Relaxed surfaces of Ti3MnO7 (P-1)

Miller indices refer to the conventional cell with roughly a = 5.6 Å, b = 7.1 Å, c = 6.9 Å, alpha = 64.1°, beta = 104.3°, gamma = 108.7°. A slab's termination, or an adsorbate's site, needn't be the most stable one. Unless it was free, the lattice is the bulk crystal's, which may come from another functional.

A (010) slab with O2H added as an adsorbate (HMn8O58Ti24, net moment 1 μB), relaxed in r2SCAN with the first 28 atoms held:
91
Lattice="7.7319 0 0 1.8463 9.7643 0 0 0 26.1975" pbc="T T F"
O 4.247 1.882 6.045
O 1.303 6.764 6.045
O 7.157 4.05 6.081
O 4.215 8.929 6.082
Ti 5.744 2.919 6.572
Ti 2.8 7.801 6.572
O 2.126 4.164 6.859
O 6.915 9.047 6.859
Ti 3.513 0.519 7.032
Ti 8.3 5.4 7.031
O 6.83 1.563 7.086
O 3.886 6.444 7.087
Mn 0.857 2.596 7.301
Mn 5.644 7.479 7.299
O 2.006 1.162 7.933
O 5.008 3.93 7.879
O 6.794 6.046 7.934
O 2.064 8.812 7.878
Ti 6.192 0.014 8.112
Ti 3.247 4.897 8.111
O 4.659 1.001 8.696
O 7.857 3.874 8.75
O 1.716 5.882 8.698
O 4.915 8.755 8.752
Ti 6.23 4.8 9.355
Ti 3.287 9.682 9.358
O 2.764 3.615 9.473
O 7.553 8.498 9.473
O 7.485 0.825 9.679
O 4.532 5.715 9.682
Mn 4.035 2.312 10.237
Ti 1.261 4.291 10.29
Mn 8.824 7.2 10.258
Ti 6.047 9.163 10.29
O 5.896 3.159 10.357
O 2.957 8.041 10.376
O 2.571 0.69 10.644
O 7.35 5.576 10.643
Ti 6.824 1.76 11.157
Ti 3.885 6.631 11.159
O 0.807 2.817 11.308
O 5.582 7.703 11.327
O 5.241 0.663 11.371
O 2.296 5.549 11.39
O 3.544 2.662 12.317
O 8.28 7.556 12.32
O 0.213 0.513 12.386
O 5.016 5.381 12.371
Ti 1.934 1.569 12.52
Ti 6.724 6.454 12.535
O 6.226 2.643 13.015
O 3.203 7.547 13.095
O 7.665 5.055 13.311
O 2.835 0.165 13.35
Mn 4.714 1.01 13.43
Ti 4.608 3.894 13.402
Ti 9.302 8.829 13.434
Mn 1.807 5.878 13.479
O 1.339 2.527 13.971
O 5.988 7.364 14.015
O 7.764 9.438 14.211
Ti 7.38 3.389 14.309
O 3.138 4.614 14.265
Ti 4.334 8.314 14.361
O 4.159 2.31 14.966
O 5.775 4.276 14.968
O 8.848 7.184 15.002
O 2.642 9.283 15.017
Ti 2.686 3.282 15.594
Ti 7.271 8.158 15.575
O 6.81 2.042 15.655
O 0.867 4.251 15.777
O 3.757 7.084 15.794
O 5.537 9.134 15.855
Mn 4.908 5.587 16.279
O 1.949 1.756 16.518
Mn 7.847 0.734 16.579
O 6.655 6.585 16.575
Ti 2.216 7.7 16.64
Ti 5.411 2.713 16.776
O 8.353 8.86 16.832
O 3.832 3.966 16.87
Ti 7.83 5.283 17.047
Ti 2.961 0.418 17.137
O 1.539 6.299 17.639
O 3.243 9.151 17.579
O 4.423 1.417 17.654
O 6.532 4.071 17.677
O 6.995 1.422 18.116
H 7.51 3.075 18.727
O 7.894 2.18 18.893
